Relaxed structures: Fm-3m HoAs(100) on Fddd Sc2Te3(001)

6 cells of HoAs(100) on 2 of Sc2Te3(001), with [011] along [100]; the film is strained by +1.4% and −4.4% in the plane and +0.7% along its normal. The learned potential PET-MAD placed the film on the substrate, for up to three pairs of terminations. DFT then relaxed up to 6 Å on each side of the interface, with the rest of the substrate held and the rest of the film rigid, and the same atoms of each slab alone.

The interface (24 As, 24 Ho, 32 Sc and 48 Te atoms), relaxed in r2SCAN+rVV10:
128
Lattice="-4.7678 6.7459 0 -9.5447 -6.7459 0 0 0 48" pbc="T T F"
Te -9.681 -1.777 6.804
Te -2.524 -1.777 6.804
Te -11.783 1.778 6.809
Te -4.627 1.778 6.809
Sc -11.927 -3.367 7.354
Sc -4.771 -3.367 7.354
Sc -8.351 -3.371 8.852
Sc -10.735 0.004 8.852
Sc -3.579 0.004 8.852
Sc -5.963 3.374 8.852
Te -13.184 -1.579 9.06
Te -6.028 -1.579 9.06
Te -8.289 1.582 9.059
Te -1.132 1.582 9.059
Te -7.147 -5.038 10.976
Sc -11.928 -3.37 11.046
Sc -4.771 -3.37 11.046
Te -9.549 -1.707 10.976
Te -4.759 1.708 10.976
Te -7.16 5.039 10.976
Sc -8.351 -3.373 13.082
Te -5.963 -1.687 13.053
Te -8.349 1.687 13.053
Te -1.193 1.687 13.053
Sc -5.962 3.373 13.082
Te -3.575 5.059 13.053
Sc -4.772 -3.373 15.101
Te -9.56 -1.661 15.111
Te -2.404 -1.661 15.111
Sc -7.156 0 15.12
Sc 0 0 15.12
Te -11.909 1.661 15.111
Te -4.752 1.661 15.111
Sc -2.384 3.373 15.101
Sc -8.351 -3.373 17.14
Sc -5.962 3.373 17.14
Te -5.965 -1.685 17.168
Te -8.348 1.685 17.168
Te -1.192 1.685 17.168
Te -3.576 5.061 17.168
Te -7.159 -5.058 19.235
Te -9.542 -1.688 19.235
Te -4.771 1.688 19.235
Te -7.154 5.058 19.235
Sc -7.156 0 19.263
Sc 0 0 19.263
Sc -8.351 -3.373 21.282
Te -5.947 -1.711 21.292
Sc -10.734 0 21.301
Sc -3.578 0 21.301
Te -8.366 1.711 21.292
Te -1.21 1.712 21.292
Sc -5.962 3.373 21.282
Te -3.558 5.034 21.292
Te -9.543 -1.686 23.349
Te -2.387 -1.686 23.349
Sc -7.156 0 23.321
Sc 0 0 23.321
Te -11.925 1.686 23.349
Te -4.769 1.686 23.349
Te -5.929 -1.691 25.315
Te -8.386 1.687 25.316
Sc -10.763 -0.023 25.424
Sc -3.553 0.021 25.425
Te -10.731 -5.042 25.459
Te -3.611 5.071 25.467
Sc -7.127 0.014 27.321
Sc -9.569 3.344 27.344
Te -9.495 -1.764 27.433
Te -7.12 4.98 27.439
Sc -9.555 -6.71 27.547
Te -11.886 1.65 27.564
Te -4.748 1.646 27.558
Sc -2.416 3.388 27.551
Te -6.107 -1.772 29.302
Te -8.226 1.78 29.305
Sc -3.691 -0.318 29.453
Sc -10.403 -0.015 29.455
Te -12.956 -1.514 29.616
Te -1.427 1.593 29.62
As -3.308 -1.936 32.074
As -9.024 -0.919 32.069
As -6.545 -4.363 32.232
As -5.657 1.323 32.234
Ho -6.142 -1.485 32.323
Ho -8.504 1.905 32.324
Ho -9.353 -3.787 32.383
Ho -5.263 4.161 32.387
Ho -11.782 -0.397 32.568
As -0.157 0.187 32.575
Ho -2.881 0.837 32.571
As -2.535 3.566 32.578
Ho -6.532 -4.284 35.211
Ho -3.348 -2.035 35.222
As -6.141 -1.482 35.213
Ho -8.92 -0.916 35.222
Ho -5.737 1.335 35.212
As -8.509 1.902 35.214
As -9.297 -3.709 35.274
Ho -0.168 0.209 35.332
Ho -2.551 3.583 35.333
As -5.356 4.135 35.275
As -11.682 -0.349 35.352
As -2.959 0.758 35.352
As -6.53 -4.29 38.142
As -3.349 -2.041 38.142
As -8.914 -0.917 38.142
As -0.167 0.207 38.142
As -5.732 1.331 38.142
As -2.551 3.58 38.142
Ho -9.313 -3.729 38.173
Ho -6.131 -1.481 38.173
Ho -11.697 -0.356 38.173
Ho -2.949 0.768 38.173
Ho -8.515 1.892 38.173
Ho -5.333 4.141 38.173
Ho -6.53 -4.289 40.98
Ho -3.349 -2.041 40.98
Ho -8.914 -0.916 40.98
Ho -0.167 0.208 40.98
Ho -5.733 1.332 40.98
Ho -2.551 3.581 40.98
As -9.312 -3.727 41.136
As -6.13 -1.478 41.136
As -11.696 -0.354 41.136
As -2.949 0.77 41.136
As -8.514 1.894 41.136
As -5.333 4.143 41.136

The strained slab of Fm-3m HoAs(100) alone (24 As and 24 Ho atoms), relaxed in r2SCAN+rVV10:
48
Lattice="-4.7678 6.7459 0 -9.5447 -6.7459 0 0 0 22.4" pbc="T T F"
As -6.544 -4.283 6.807
As -3.362 -2.035 6.807
As -8.928 -0.91 6.807
As -0.181 0.214 6.807
As -5.746 1.338 6.807
As -2.564 3.587 6.807
Ho -9.327 -3.721 6.979
Ho -6.145 -1.472 6.979
Ho -11.71 -0.348 6.979
Ho -2.963 0.776 6.979
Ho -8.529 1.901 6.979
Ho -5.347 4.149 6.979
Ho -6.544 -4.285 9.747
Ho -3.362 -2.036 9.747
Ho -8.928 -0.912 9.747
Ho -0.181 0.213 9.747
Ho -5.746 1.337 9.747
Ho -2.564 3.586 9.747
As -9.327 -3.722 9.791
As -6.145 -1.474 9.791
As -11.71 -0.349 9.791
As -2.963 0.775 9.791
As -8.529 1.899 9.791
As -5.347 4.148 9.791
As -6.544 -4.286 12.643
As -3.363 -2.037 12.643
As -8.928 -0.913 12.643
As -0.181 0.211 12.643
As -5.747 1.336 12.643
As -2.565 3.584 12.643
Ho -9.327 -3.725 12.675
Ho -6.145 -1.476 12.675
Ho -11.711 -0.352 12.675
Ho -2.964 0.772 12.675
Ho -8.529 1.897 12.675
Ho -5.348 4.145 12.675
Ho -6.545 -4.285 15.481
Ho -3.363 -2.037 15.481
Ho -8.928 -0.912 15.481
Ho -0.181 0.212 15.481
Ho -5.747 1.336 15.481
Ho -2.565 3.585 15.481
As -9.326 -3.723 15.637
As -6.144 -1.474 15.637
As -11.71 -0.35 15.637
As -2.963 0.774 15.637
As -8.528 1.899 15.637
As -5.347 4.147 15.637
